Relaxed structures from a DFT study of these cases:
- tetrakis(dimethylamido)hafnium adsorbed on a full inhibitor layer of butylphosphonic acid (bound by BuPO3H2 + OH* → PC4H10O3* + H2O; 4.5 per nm²) on hydroxylated monoclinic ZrO2(-111), with 4.5 bridging OH per nm²
- the reaction [C4H10O3P]H* + Hf(NMe2)4 → [C4H10O3P]Hf(NMe2)3* + HNMe2 (Hf(NMe2)4 = tetrakis(dimethylamido)hafnium) at a full inhibitor layer of butylphosphonic acid (bound by BuPO3H2 + OH* → PC4H10O3* + H2O; 4.5 per nm²) on hydroxylated monoclinic ZrO2(-111), with 4.5 bridging OH per nm²
- the reaction O-H* + Hf(NMe2)4 → O-Hf(NMe2)3* + HNMe2 (Hf(NMe2)4 = tetrakis(dimethylamido)hafnium) at a full inhibitor layer of butylphosphonic acid (bound by BuPO3H2 + OH* → PC4H10O3* + H2O; 4.5 per nm²) on hydroxylated monoclinic ZrO2(-111), with 4.5 bridging OH per nm²
- tetrakis(dimethylamido)hafnium adsorbed on a full inhibitor layer of butylphosphonic acid (bound by BuPO3H2 + OH* → PC4H10O3* + H2O; 4.5 per nm²), less one molecule per cell, on hydroxylated monoclinic ZrO2(-111), with 4.5 bridging OH per nm²
- the reaction [C4H10O3P]H* + Hf(NMe2)4 → [C4H10O3P]Hf(NMe2)3* + HNMe2 (Hf(NMe2)4 = tetrakis(dimethylamido)hafnium) at a full inhibitor layer of butylphosphonic acid (bound by BuPO3H2 + OH* → PC4H10O3* + H2O; 4.5 per nm²), less one molecule per cell, on hydroxylated monoclinic ZrO2(-111), with 4.5 bridging OH per nm²
- the reaction O-H* + Hf(NMe2)4 → O-Hf(NMe2)3* + HNMe2 (Hf(NMe2)4 = tetrakis(dimethylamido)hafnium) at a full inhibitor layer of butylphosphonic acid (bound by BuPO3H2 + OH* → PC4H10O3* + H2O; 4.5 per nm²), less one molecule per cell, on hydroxylated monoclinic ZrO2(-111), with 4.5 bridging OH per nm²

They can include metastable forms and reference structures, such as a clean host or a free molecule. Learned potentials proposed many of the starting structures, and made any amorphous part.

A slab (C28H81HfN4O88P5Zr36), relaxed in r2SCAN+rVV10 with the first 45 atoms held:
243
Lattice="11.9703 0 0 -4.9808 11.1149 0 0 0 35" pbc="T T F"
H 0.136 2.003 6.001
H 6.455 5.707 6.001
H 0.808 9.414 6
H 7.439 2.711 6.131
H 1.79 6.416 6.131
H -3.862 10.115 6.135
O -0.314 2.757 6.399
O 6.005 6.461 6.4
O 0.357 10.167 6.4
O 7.946 3.331 6.665
O 2.297 7.037 6.664
O -3.355 10.739 6.665
O 10.665 0.424 7.316
O 5.014 4.129 7.315
O -0.636 7.834 7.316
O 4.149 0.677 7.63
O 8.146 0.699 7.563
Zr 9.684 2.355 7.648
O -1.501 4.382 7.631
O 2.496 4.404 7.561
Zr 4.033 6.059 7.648
O -3.155 8.109 7.562
O 4.819 8.087 7.63
Zr -1.617 9.764 7.647
Zr 3.741 2.632 8.046
Zr -1.91 6.337 8.046
Zr 4.411 10.042 8.046
Zr 6.226 0.108 8.101
Zr 0.575 3.813 8.1
Zr 6.894 7.518 8.101
O 1.751 2.014 8.175
O 8.07 5.719 8.178
O 2.42 9.424 8.178
Zr 0.501 0.4 8.405
Zr 6.821 4.106 8.405
Zr 1.17 7.811 8.405
O 5.89 2.14 8.743
O 0.24 5.845 8.743
O 6.559 9.55 8.743
O -0.659 2.231 9.026
O 5.661 5.936 9.027
O 0.01 9.641 9.027
O 8.57 3.07 9.241
O 2.919 6.775 9.241
O -2.731 10.48 9.241
O 3.81 3.039 9.99
O -1.842 6.729 9.988
O 4.471 10.438 9.976
O 6.683 0.197 10.318
O 1.028 3.906 10.321
O 7.351 7.605 10.316
O 0.237 0.311 10.537
O 6.568 4.027 10.546
O 0.913 7.723 10.541
Zr 5.536 2.052 10.879
Zr -0.106 5.753 10.892
Zr 6.217 9.447 10.865
O 4.249 0.467 11.007
O -1.407 4.166 11.032
O 4.904 7.871 11.011
Zr -0.269 2.338 11.14
Zr 0.406 9.745 11.134
Zr 8.624 3.553 11.242
Zr 6.057 6.058 11.154
Zr -2.673 10.96 11.239
Zr 2.969 7.251 11.263
O 9.748 1.735 11.434
O 4.108 5.445 11.445
O -1.534 9.152 11.427
Zr 8.441 0.147 11.575
Zr 2.801 3.868 11.597
Zr -2.829 7.563 11.597
O 1.808 1.88 11.806
O 8.128 5.585 11.854
O 2.442 9.276 11.874
O 7.303 2.003 12.102
O 1.664 5.689 12.101
O -3.97 9.391 12.069
O 5.133 10.25 12.434
O 4.53 2.89 12.498
O -1.121 6.599 12.492
O -0.159 2.834 13.177
O 6.149 6.575 13.169
O 0.45 10.252 13.177
O 8.949 3.686 13.425
O -2.298 11.109 13.412
O 3.296 7.369 13.469
O 8.069 0.066 13.685
O 2.473 3.75 13.729
O -3.177 7.51 13.716
O 0.164 0.193 13.839
Zr 1.5 1.733 13.906
Zr 7.874 5.505 13.968
Zr 2.189 9.175 14.016
O 6.551 3.926 14.195
O 0.874 7.6 14.161
Zr -3.618 9.538 14.243
Zr 7.684 2.084 14.254
Zr 2.045 5.771 14.323
Zr 5.202 10.765 14.431
Zr 4.597 3.414 14.516
Zr -1.099 7.075 14.566
O 5.782 1.498 14.746
Zr -1.32 3.636 14.673
O 0.138 5.096 14.68
Zr 5.028 7.384 14.712
O 6.469 8.933 14.68
Zr -0.561 10.952 14.728
O 9.706 1.666 14.767
O 4.113 5.394 14.898
O -1.599 9.112 14.96
O 3.257 1.738 15.122
O -2.365 5.462 15.065
O 3.949 9.195 15.086
O 6.846 6.228 15.708
O 1.088 9.981 15.71
O 0.564 1.99 15.837
H 3.263 1.565 16.119
O -3.513 10.738 16.093
O 7.982 2.836 16.42
O 1.988 6.35 16.385
O 10.988 0.042 16.49
H 1.519 10.409 16.459
P 0.433 0.64 16.613
O -0.481 6.992 16.658
O 4.865 3.268 16.759
O 10.407 3.474 16.818
O 5.126 7.408 16.9
P 6.359 6.561 17.133
H 6.95 1.97 17.227
O 3.931 0.947 17.328
P 0.757 6.381 17.295
H 9.992 0.829 17.35
P 9.15 2.852 17.428
H -0.265 4.424 17.383
H 5.538 4.557 17.439
H 2.994 8.769 17.422
H 7.769 8.376 17.53
H 8.619 6.846 17.569
P 4.873 2.062 17.729
O 6.325 1.457 17.82
O 0.481 4.905 17.805
O 6.055 5.265 17.946
O 9.423 1.411 17.963
C 7.728 7.363 17.952
H 0.602 9.167 18.17
C 0.75 0.983 18.342
H 1.84 0.982 18.442
C 2.757 9.133 18.424
H 2.784 10.228 18.382
H 0.401 2.003 18.538
H 8.237 4.705 18.457
H 3.196 4.255 18.608
C 1.346 8.706 18.828
C 8.674 3.796 18.866
C 1.124 7.192 18.851
H 7.313 10.087 19.02
H 4.807 9.08 19.102
C 0.106 0.001 19.319
H 10.989 0.106 19.274
H -1.261 4.394 19.325
H 1.98 6.667 19.284
H 3.959 7.566 19.348
C 4.534 2.732 19.356
H 2.38 2.904 19.362
H 7.854 3.258 19.354
C 3.843 8.652 19.382
C 3.25 3.56 19.452
H 0.263 6.943 19.482
H -2.057 7.339 19.49
C 7.774 7.4 19.478
H -2.707 8.956 19.547
H 5.396 3.37 19.583
H 1.14 9.086 19.834
C 9.791 4.136 19.86
H 7.623 6.392 19.878
C -2.849 7.944 19.947
H 6.954 8.009 19.871
H 6.669 0.619 20.073
H 4.555 1.914 20.081
H 10.356 2.124 20.388
H 9.497 5.048 20.391
H 3.628 8.941 20.416
H 2.224 4.917 20.75
C 0.573 0.232 20.754
C 3.156 4.342 20.76
H 3.971 5.076 20.797
H 0.624 1.309 20.944
C 10.088 3.058 20.893
H -3.384 10.972 20.873
H -0.59 11.019 20.894
C 7.006 0.439 21.101
H 2.391 10.519 21.155
H 7.871 1.092 21.274
H 0.149 3.705 21.288
H 6.548 4 21.277
H 9.18 2.851 21.471
C -2.69 7.951 21.46
H 6.485 9.639 21.563
H 10.627 0.059 21.749
C -0.771 3.491 21.839
H -1.713 8.338 21.753
C 6.633 10.701 21.774
H 7.826 5.04 21.931
H -2.784 6.942 21.871
H -3.452 8.571 21.938
C -0.155 10.936 21.903
H 2.42 2.695 21.969
C 3.196 3.466 22.006
H 0.123 9.876 22.031
N 5.961 0.694 22.08
H 4.158 2.956 22.112
C 6.854 4.572 22.154
H 6.129 5.389 22.292
H -1.052 4.403 22.375
H 4.045 0.058 22.63
H -0.549 2.723 22.582
H 7.022 10.789 22.791
H 3.034 4.056 22.91
N 6.931 3.719 23.311
Hf 6.606 1.75 23.689
H 4.285 10.137 23.693
H 2.525 10.05 23.821
N 8.319 0.815 24.308
H 10.413 1.099 24.266
C 3.42 10.483 24.28
H 8.347 4.876 24.395
C 7.341 4.443 24.499
H 6.648 5.264 24.738
C 9.526 1.403 24.843
H 9.476 2.494 24.812
H 4.435 3.543 25.02
N 5.144 1.572 25.091
H 3.519 10.054 25.29
H 3.196 2.338 25.398
H 7.362 3.78 25.376
H 0.658 10.675 25.45
C 4.25 2.61 25.556
H -1.053 11.059 25.681
C 4.95 0.331 25.809
H 9.703 1.103 25.887
H 4.377 2.805 26.633
H 5.122 0.448 26.89

A slab (C28H81HfN4O88P5Zr36), relaxed in r2SCAN+rVV10 with the first 45 atoms held:
243
Lattice="11.9703 0 0 -4.9808 11.1149 0 0 0 35" pbc="T T F"
H 0.136 2.003 6.001
H 6.455 5.707 6.001
H 0.808 9.414 6
H 7.439 2.711 6.131
H 1.79 6.416 6.131
H -3.862 10.115 6.135
O -0.314 2.757 6.399
O 6.005 6.461 6.4
O 0.357 10.167 6.4
O 7.946 3.331 6.665
O 2.297 7.037 6.664
O -3.355 10.739 6.665
O 10.665 0.424 7.316
O 5.014 4.129 7.315
O -0.636 7.834 7.316
O 4.149 0.677 7.63
O 8.146 0.699 7.563
Zr 9.684 2.355 7.648
O -1.501 4.382 7.631
O 2.496 4.404 7.561
Zr 4.033 6.059 7.648
O -3.155 8.109 7.562
O 4.819 8.087 7.63
Zr -1.617 9.764 7.647
Zr 3.741 2.632 8.046
Zr -1.91 6.337 8.046
Zr 4.411 10.042 8.046
Zr 6.226 0.108 8.101
Zr 0.575 3.813 8.1
Zr 6.894 7.518 8.101
O 1.751 2.014 8.175
O 8.07 5.719 8.178
O 2.42 9.424 8.178
Zr 0.501 0.4 8.405
Zr 6.821 4.106 8.405
Zr 1.17 7.811 8.405
O 5.89 2.14 8.743
O 0.24 5.845 8.743
O 6.559 9.55 8.743
O -0.659 2.231 9.026
O 5.661 5.936 9.027
O 0.01 9.641 9.027
O 8.57 3.07 9.241
O 2.919 6.775 9.241
O -2.731 10.48 9.241
O 3.811 3.044 9.991
O -1.84 6.73 9.986
O 4.47 10.442 9.976
O 6.685 0.2 10.315
O 1.029 3.903 10.32
O 7.352 7.605 10.315
O 0.237 0.315 10.537
O 6.568 4.025 10.548
O 0.914 7.72 10.54
Zr 5.536 2.051 10.882
Zr -0.101 5.749 10.885
Zr 6.214 9.45 10.865
O 4.244 0.471 10.987
O -1.405 4.167 11.042
O 4.906 7.87 11.011
Zr 0.409 9.744 11.117
Zr -0.268 2.339 11.151
Zr 8.623 3.551 11.247
Zr 6.06 6.055 11.155
Zr -2.675 10.968 11.235
Zr 2.972 7.248 11.265
O 9.748 1.737 11.44
O -1.532 9.158 11.432
O 4.111 5.441 11.451
Zr 8.438 0.15 11.579
Zr 2.804 3.861 11.6
Zr -2.833 7.57 11.588
O 1.803 1.884 11.817
O 8.134 5.585 11.853
O 2.447 9.273 11.866
O 7.303 2.005 12.108
O 1.664 5.68 12.101
O -3.972 9.396 12.066
O 5.132 10.254 12.434
O 4.522 2.874 12.507
O -1.111 6.613 12.482
O 0.487 10.304 13.131
O -0.159 2.833 13.196
O 6.157 6.574 13.168
O 2.68 0.002 13.405
O 8.952 3.696 13.441
O 3.297 7.373 13.464
O 8.066 0.065 13.695
O 2.47 3.744 13.745
O -3.175 7.511 13.702
O 0.166 0.196 13.845
Zr 1.505 1.735 13.931
Zr 7.878 5.508 13.972
Zr 2.196 9.183 14.008
O 6.539 3.934 14.188
O 0.898 7.593 14.16
Zr -3.622 9.543 14.242
Zr 7.677 2.089 14.278
Zr 2.044 5.764 14.319
Zr 5.198 10.765 14.433
Zr 4.59 3.417 14.53
Zr -1.101 7.072 14.53
Zr -1.324 3.638 14.693
O 0.111 5.118 14.673
Zr 5.036 7.384 14.709
O 6.468 8.935 14.67
Zr -0.555 10.96 14.664
O 5.787 1.49 14.781
O 9.695 1.667 14.78
O 4.118 5.407 14.877
O -1.601 9.12 14.926
O -2.358 5.484 15.086
O 3.95 9.184 15.085
O 3.272 1.718 15.153
O 6.909 6.282 15.71
O 0.992 9.907 15.707
O 0.562 1.979 15.856
O -3.519 10.729 16.111
H 3.28 1.583 16.177
H 0.623 9.154 16.197
O 7.925 2.894 16.394
O 1.942 6.146 16.413
O 10.978 0.024 16.472
P 0.419 0.626 16.629
O -0.358 7.245 16.611
O 4.81 3.396 16.761
O 10.374 3.459 16.832
O 5.145 7.39 16.897
P 6.407 6.586 17.136
H 9.923 0.803 17.264
P 0.757 6.485 17.321
H 6.772 1.98 17.35
P 9.089 2.835 17.395
H 5.597 4.592 17.409
H 2.848 8.32 17.374
O 3.749 1.203 17.498
H -0.459 4.639 17.507
H 7.761 8.438 17.627
H 8.637 6.922 17.745
O 9.307 1.358 17.85
P 4.725 2.298 17.848
O 6.152 5.269 17.924
O 0.181 5.185 18.017
C 7.703 7.422 18.037
O 6.169 1.71 18.082
C 0.656 0.981 18.372
C 2.461 8.466 18.383
H 2.008 9.462 18.4
H 1.734 0.95 18.549
H 0.332 2.019 18.505
H 3.016 4.603 18.569
H 8.687 4.751 18.699
C 1.407 7.393 18.72
C 8.707 3.681 18.923
H 2.178 3.147 19.049
H 4.404 9.123 19.002
H 10.792 0.158 19.149
H 7.699 3.397 19.234
H 7.143 10.143 19.171
C 11.863 0.077 19.339
C 2.971 3.835 19.349
H 1.863 6.623 19.349
H 4.105 7.417 19.251
H 0.561 7.79 19.289
C 3.648 8.409 19.343
C 4.298 3.084 19.399
C 7.555 7.441 19.559
H -1.23 3.583 19.671
H 5.119 3.753 19.676
H 6.653 7.998 19.836
H 0.536 10.34 19.781
H 7.408 6.42 19.927
H -3.03 9.067 19.86
C 9.724 3.363 20.021
H -2.304 7.48 19.967
H 4.266 2.287 20.145
H 9.69 2.29 20.235
C -3.197 8.055 20.246
H 4.187 0.208 20.403
H 7.248 0.727 20.55
H 1.592 4.893 20.583
C 2.599 4.475 20.686
C -0.051 10.56 20.684
C 0.16 0.451 20.795
C 3.279 8.677 20.792
H 0.131 1.543 20.891
H 3.268 5.32 20.89
H -0.619 9.657 20.94
H 2.899 9.693 20.924
H 1.174 0.146 21.079
H 9.58 5.215 21.106
H 2.5 7.999 21.147
H 6.112 1.882 21.246
C 9.462 4.143 21.303
H 10.104 0.237 21.531
C 6.655 0.949 21.452
H 4.141 8.55 21.453
H 8.418 3.997 21.607
H 6.065 9.874 21.613
H 2.022 2.623 21.664
H 0.804 6.573 21.729
C 6.122 10.957 21.739
C -3.349 8.093 21.761
N 0.785 10.973 21.794
C 2.616 3.517 21.872
H -0.573 7.644 22.015
H 7.703 8.61 22.047
H 3.629 3.191 22.118
H -0.531 3.885 22.159
H 8.572 7.084 22.18
H -2.52 8.615 22.243
H 7.346 1.15 22.275
C -1.578 3.716 22.43
C 0.208 7.064 22.514
H 10.275 2.65 22.644
H 11.338 0.047 22.786
H 2.203 3.993 22.764
H 3.277 0.72 23.099
H -0.294 6.266 23.084
H 2.755 6.694 23.239
H -1.777 4.269 23.35
N 1.019 7.901 23.37
H 3.415 10.153 23.406
H -3.075 10.746 23.382
Hf 0.685 9.917 23.536
C 2.823 0.047 23.828
C 2.078 7.136 23.989
N -1.23 10.114 24.204
H 8.793 0.512 24.296
C 3.361 10.627 24.397
H 1.678 6.303 24.589
H 2.514 0.647 24.697
H 2.676 7.765 24.651
H -2.736 8.71 24.708
N 1.992 10.691 24.869
C -1.834 9.178 25.133
H 4.005 10.038 25.068
H -1.133 8.379 25.386
H -2.138 9.673 26.067
C 6.855 0.179 26.174
H 7.242 1.209 26.183
H 5.808 0.211 26.48
H 2.435 10.73 26.934

A slab (C28H81HfN4O88P5Zr36), relaxed in r2SCAN+rVV10 with the first 45 atoms held:
243
Lattice="11.9703 0 0 -4.9808 11.1149 0 0 0 35" pbc="T T F"
H 0.136 2.003 6.001
H 6.455 5.707 6.001
H 0.808 9.414 6
H 7.439 2.711 6.131
H 1.79 6.416 6.131
H -3.862 10.115 6.135
O -0.314 2.757 6.399
O 6.005 6.461 6.4
O 0.357 10.167 6.4
O 7.946 3.331 6.665
O 2.297 7.037 6.664
O -3.355 10.739 6.665
O 10.665 0.424 7.316
O 5.014 4.129 7.315
O -0.636 7.834 7.316
O 4.149 0.677 7.63
O 8.146 0.699 7.563
Zr 9.684 2.355 7.648
O -1.501 4.382 7.631
O 2.496 4.404 7.561
Zr 4.033 6.059 7.648
O -3.155 8.109 7.562
O 4.819 8.087 7.63
Zr -1.617 9.764 7.648
Zr 3.741 2.632 8.046
Zr -1.91 6.337 8.046
Zr 4.411 10.042 8.046
Zr 6.226 0.108 8.101
Zr 0.575 3.813 8.1
Zr 6.894 7.518 8.101
O 1.751 2.014 8.175
O 8.07 5.719 8.178
O 2.42 9.424 8.178
Zr 0.501 0.4 8.405
Zr 6.821 4.106 8.405
Zr 1.17 7.811 8.405
O 5.89 2.14 8.743
O 0.24 5.845 8.743
O 6.559 9.55 8.743
O -0.659 2.231 9.026
O 5.661 5.936 9.027
O 0.01 9.641 9.027
O 8.57 3.07 9.241
O 2.919 6.775 9.241
O -2.731 10.48 9.241
O 3.809 3.04 9.99
O -1.841 6.729 9.988
O 4.471 10.438 9.976
O 6.683 0.197 10.318
O 1.028 3.906 10.321
O 7.351 7.605 10.315
O 0.237 0.311 10.537
O 6.567 4.027 10.546
O 0.914 7.722 10.541
Zr 5.534 2.052 10.879
Zr -0.104 5.753 10.892
Zr 6.218 9.446 10.863
O 4.249 0.467 11.005
O -1.407 4.166 11.034
O 4.904 7.871 11.011
Zr -0.269 2.338 11.14
Zr 0.407 9.744 11.132
Zr 8.623 3.552 11.241
Zr 6.057 6.058 11.155
Zr -2.673 10.961 11.237
Zr 2.969 7.249 11.264
O 9.748 1.735 11.433
O 4.108 5.444 11.446
O -1.534 9.152 11.426
Zr 8.44 0.147 11.574
Zr 2.801 3.869 11.599
Zr -2.829 7.564 11.594
O 1.807 1.881 11.805
O 8.129 5.586 11.851
O 2.443 9.273 11.874
O 7.303 2.003 12.1
O 1.663 5.689 12.105
O -3.97 9.391 12.067
O 5.135 10.249 12.433
O 4.525 2.887 12.498
O -1.117 6.603 12.491
O -0.16 2.829 13.179
O 6.146 6.574 13.17
O 0.453 10.251 13.175
O 8.95 3.686 13.424
O -2.298 11.109 13.41
O 3.299 7.368 13.474
O 8.069 0.064 13.683
O 2.472 3.752 13.733
O -3.176 7.51 13.712
O 0.166 0.19 13.842
Zr 1.502 1.732 13.905
Zr 7.877 5.504 13.964
Zr 2.194 9.174 14.013
O 6.545 3.93 14.179
O 0.88 7.598 14.172
Zr -3.617 9.537 14.24
Zr 7.68 2.086 14.252
Zr 2.041 5.772 14.335
Zr 5.202 10.761 14.426
Zr 4.596 3.418 14.517
Zr -1.099 7.075 14.563
Zr -1.322 3.637 14.673
O 0.132 5.098 14.681
Zr 5.033 7.378 14.722
O 6.47 8.93 14.681
Zr -0.558 10.952 14.723
O 5.785 1.501 14.751
O 9.696 1.663 14.776
O 4.109 5.398 14.905
O -1.597 9.113 14.95
O 3.261 1.735 15.119
O -2.365 5.462 15.067
O 3.952 9.19 15.092
O 6.864 6.238 15.698
O 1.09 9.983 15.706
O 0.576 1.977 15.837
H 3.267 1.568 16.117
O -3.504 10.725 16.098
O 7.961 2.902 16.407
O 1.954 6.305 16.414
O 10.998 0.026 16.479
H 1.531 10.407 16.451
P 0.441 0.628 16.613
O 4.864 3.291 16.748
O -0.493 7.031 16.656
O 10.412 3.445 16.809
O 5.144 7.372 16.926
P 6.406 6.559 17.135
H 6.923 2.017 17.245
H 9.977 0.792 17.264
O 3.929 0.972 17.336
P 0.724 6.407 17.321
P 9.14 2.828 17.396
H -0.328 4.466 17.431
H 2.988 8.77 17.389
H 5.627 4.56 17.452
H 8.665 6.891 17.548
H 7.786 8.406 17.479
P 4.854 2.102 17.737
O 9.352 1.351 17.849
O 6.314 1.519 17.861
O 0.378 4.969 17.895
O 6.17 5.247 17.95
C 7.767 7.403 17.924
H 0.585 9.219 18.144
C 0.737 0.995 18.341
H 2.763 10.283 18.263
C 2.745 9.191 18.368
H 1.823 0.949 18.468
H 0.433 2.037 18.486
H 3.184 4.329 18.498
H 8.707 4.738 18.703
C 1.34 8.772 18.799
C 8.797 3.673 18.933
C 1.123 7.258 18.852
H 4.799 9.179 19.032
H 2.313 2.963 19.149
H 10.913 0.198 19.225
H 7.248 10.162 19.158
C 0.023 0.099 19.348
C 4.454 2.798 19.339
H 7.826 3.34 19.312
C 3.163 3.621 19.332
H 1.993 6.746 19.272
C 7.819 7.483 19.447
H 3.941 7.7 19.415
C 3.834 8.785 19.355
H -2.688 9.066 19.407
H -1.09 3.672 19.513
H 0.282 7.017 19.51
H -2.012 7.461 19.51
H 5.305 3.431 19.612
H 6.978 8.072 19.829
H 1.152 9.172 19.801
H 7.71 6.481 19.877
C -2.824 8.092 19.894
C 9.91 3.421 19.955
H 6.962 0.959 20.118
H 4.422 1.987 20.071
H 9.943 2.353 20.194
H 3.624 9.166 20.36
C 2.931 4.387 20.633
H 1.965 4.896 20.551
H 3.689 5.172 20.729
C 0.395 0.463 20.782
H -0.247 11.108 20.8
H 0.355 1.553 20.89
H 1.436 0.177 20.977
H -2.267 5.295 20.977
C 7.236 0.859 21.175
C 9.739 4.23 21.233
H 6.262 4.579 21.259
H 2.731 10.988 21.301
H 8.002 1.615 21.392
C -2.702 8.243 21.403
H 10.412 0.201 21.678
H 8.776 3.991 21.7
H -1.726 8.645 21.684
H 6.409 9.855 21.686
C 5.086 0.012 21.844
H 2.215 2.698 21.797
H -0.134 4.211 21.782
H -3.465 8.917 21.796
C 6.451 10.941 21.803
C 2.937 3.516 21.882
H -2.823 7.281 21.91
N 6.095 1.024 22.061
H 3.92 3.071 22.06
H 7.189 5.804 22.141
H 0.491 10.115 22.056
C -1.105 3.971 22.223
C 6.324 5.126 22.203
H 5.426 5.757 22.286
H 4.224 0.189 22.49
H -1.085 2.918 22.519
H 11.746 0.042 22.827
H 2.676 4.098 22.768
H -1.22 4.567 23.13
N 6.441 4.217 23.315
Hf 6.399 2.219 23.678
H 2.727 10.688 23.955
H 4.455 11.031 24.089
C 8.451 0.138 24.527
N 8.161 1.558 24.488
C 6.585 4.924 24.575
H 7.509 5.522 24.614
H 10.177 2.131 24.767
H 5.739 5.602 24.764
N 4.853 1.812 24.933
H 3.89 3.673 24.913
H 2.803 2.293 25.123
H 8.985 3.391 25.101
C 9.175 2.318 25.184
H 0.61 10.977 25.227
H 3.832 0.004 25.345
C 3.797 2.691 25.38
H 6.62 4.22 25.42
C 4.781 0.514 25.572
H 3.475 10.858 25.555
H 9.221 2.065 26.255
H 3.817 2.83 26.472
H 4.861 0.586 26.667

A slab (C20H57O88P5Zr36), relaxed in r2SCAN+rVV10 with the first 45 atoms held:
206
Lattice="11.9703 0 0 -4.9808 11.1149 0 0 0 30" pbc="T T F"
H 0.136 2.003 6.001
H 6.455 5.707 6.001
H 0.808 9.414 6
H 7.439 2.711 6.131
H 1.79 6.416 6.131
H -3.862 10.115 6.135
O -0.314 2.757 6.399
O 6.005 6.461 6.4
O 0.357 10.167 6.4
O 7.946 3.331 6.665
O 2.297 7.037 6.664
O -3.355 10.739 6.665
O 10.665 0.424 7.316
O 5.014 4.129 7.315
O -0.636 7.834 7.316
O 4.149 0.677 7.63
O 8.146 0.699 7.563
Zr 9.684 2.355 7.648
O -1.501 4.382 7.631
O 2.496 4.404 7.561
Zr 4.033 6.059 7.648
O -3.155 8.109 7.562
O 4.819 8.087 7.63
Zr -1.617 9.764 7.648
Zr 3.741 2.632 8.046
Zr -1.91 6.337 8.046
Zr 4.411 10.042 8.046
Zr 6.226 0.108 8.101
Zr 0.575 3.813 8.1
Zr 6.894 7.518 8.101
O 1.751 2.014 8.175
O 8.07 5.719 8.178
O 2.42 9.424 8.178
Zr 0.501 0.4 8.405
Zr 6.821 4.106 8.405
Zr 1.17 7.811 8.405
O 5.89 2.14 8.743
O 0.24 5.845 8.743
O 6.559 9.55 8.743
O -0.659 2.231 9.026
O 5.661 5.936 9.027
O 0.01 9.641 9.027
O 8.57 3.07 9.241
O 2.919 6.775 9.241
O -2.731 10.48 9.241
O 3.809 3.04 9.99
O -1.842 6.729 9.988
O 4.471 10.437 9.976
O 6.683 0.197 10.319
O 1.028 3.906 10.321
O 7.351 7.605 10.315
O 0.237 0.311 10.537
O 6.567 4.027 10.546
O 0.913 7.723 10.542
Zr 5.534 2.052 10.879
Zr -0.105 5.753 10.892
Zr 6.218 9.446 10.864
O 4.249 0.467 11.006
O -1.407 4.167 11.034
O 4.904 7.871 11.012
Zr -0.269 2.338 11.138
Zr 0.407 9.744 11.134
Zr 8.623 3.553 11.242
Zr 6.057 6.058 11.156
Zr -2.672 10.96 11.238
Zr 2.969 7.248 11.265
O 9.747 1.735 11.433
O 4.108 5.444 11.445
O -1.534 9.152 11.425
Zr 8.44 0.147 11.574
Zr 2.8 3.87 11.599
Zr -2.829 7.564 11.595
O 1.808 1.881 11.803
O 8.128 5.586 11.854
O 2.444 9.273 11.873
O 7.303 2.003 12.1
O 1.663 5.689 12.104
O -3.97 9.391 12.068
O 5.135 10.249 12.433
O 4.527 2.889 12.5
O -1.117 6.604 12.491
O -0.159 2.83 13.175
O 6.145 6.575 13.173
O 0.452 10.248 13.176
O 8.948 3.686 13.424
O -2.297 11.11 13.41
O 3.299 7.365 13.475
O 8.069 0.063 13.682
O 2.471 3.752 13.731
O -3.177 7.51 13.713
O 0.166 0.19 13.84
Zr 1.502 1.732 13.902
Zr 7.874 5.505 13.967
Zr 2.193 9.173 14.013
O 6.545 3.929 14.183
O 0.881 7.595 14.172
Zr -3.617 9.538 14.241
Zr 7.68 2.085 14.252
Zr 2.041 5.77 14.336
Zr 5.203 10.761 14.427
Zr 4.597 3.416 14.518
Zr -1.1 7.075 14.563
O 5.782 1.501 14.748
Zr -1.321 3.637 14.668
O 0.131 5.097 14.678
Zr 5.032 7.378 14.727
O 6.471 8.93 14.686
Zr -0.56 10.952 14.728
O 9.698 1.662 14.772
O 4.109 5.394 14.911
O -1.599 9.113 14.952
O 3.259 1.74 15.119
O -2.365 5.463 15.065
O 3.953 9.19 15.092
O 6.86 6.238 15.705
O 1.088 9.981 15.697
O 0.573 1.985 15.83
H 3.269 1.562 16.112
O -3.5 10.737 16.095
O 7.964 2.894 16.401
O 1.951 6.295 16.416
O 11.002 0.033 16.481
H 1.517 10.368 16.469
P 0.443 0.639 16.61
O -0.494 7.026 16.658
O 4.865 3.27 16.767
O 10.415 3.448 16.802
O 5.13 7.362 16.932
P 6.39 6.547 17.142
H 9.981 0.802 17.273
O 3.959 0.931 17.309
H 6.936 1.992 17.255
P 0.722 6.402 17.324
P 9.141 2.835 17.39
H -0.329 4.462 17.436
H 2.95 8.729 17.377
H 5.614 4.538 17.454
H 7.773 8.388 17.491
H 8.645 6.872 17.591
P 4.867 2.065 17.736
O 9.361 1.364 17.858
O 6.332 1.503 17.88
O 0.374 4.966 17.904
O 6.154 5.232 17.949
C 7.742 7.39 17.946
H 0.525 9.197 18.128
H 2.671 10.302 18.124
C 0.743 1.014 18.336
C 2.69 9.222 18.316
H 1.83 0.97 18.464
H 0.437 2.056 18.477
H 3.306 4.358 18.569
H 8.734 4.766 18.658
C 1.301 8.782 18.778
C 8.795 3.704 18.91
C 1.125 7.262 18.85
H 4.754 9.277 18.939
H 10.918 0.21 19.206
H 2.325 3.048 19.179
H 7.258 10.182 19.155
C 0.026 0.117 19.341
H 7.811 3.404 19.28
H 2.018 6.776 19.254
C 3.791 8.951 19.334
C 4.452 2.71 19.361
C 3.227 3.629 19.381
H -1.095 3.59 19.495
H 0.302 7.003 19.524
C 7.763 7.485 19.469
H -2.734 9.059 19.456
H -2.069 7.453 19.559
H 3.884 7.886 19.561
H 5.336 3.263 19.699
H 6.921 8.089 19.823
H 1.115 9.193 19.777
H 7.634 6.49 19.908
C -2.883 8.085 19.936
H 4.335 1.853 20.031
C 9.889 3.449 19.951
H 9.841 2.405 20.276
H 3.603 9.487 20.271
H 2.165 4.991 20.636
C 3.064 4.372 20.706
C 0.376 0.482 20.78
H 3.906 5.062 20.835
H -2.134 5.412 20.805
H 0.321 1.571 20.891
H 1.416 0.207 20.989
C 9.788 4.376 21.155
C -2.781 8.223 21.447
H 10.385 0.194 21.647
H 8.809 4.254 21.634
H -0.089 4.273 21.698
H -1.798 8.592 21.746
H 6.395 9.859 21.652
H 2.146 2.737 21.799
H -3.528 8.921 21.831
C 6.425 10.943 21.784
C 2.953 3.464 21.925
H -2.944 7.264 21.944
H 3.875 2.907 22.101
C -1.068 4.123 22.161
H -1.102 3.095 22.533
H 11.704 0.033 22.814
H 2.743 4.041 22.827
H -1.139 4.793 23.019
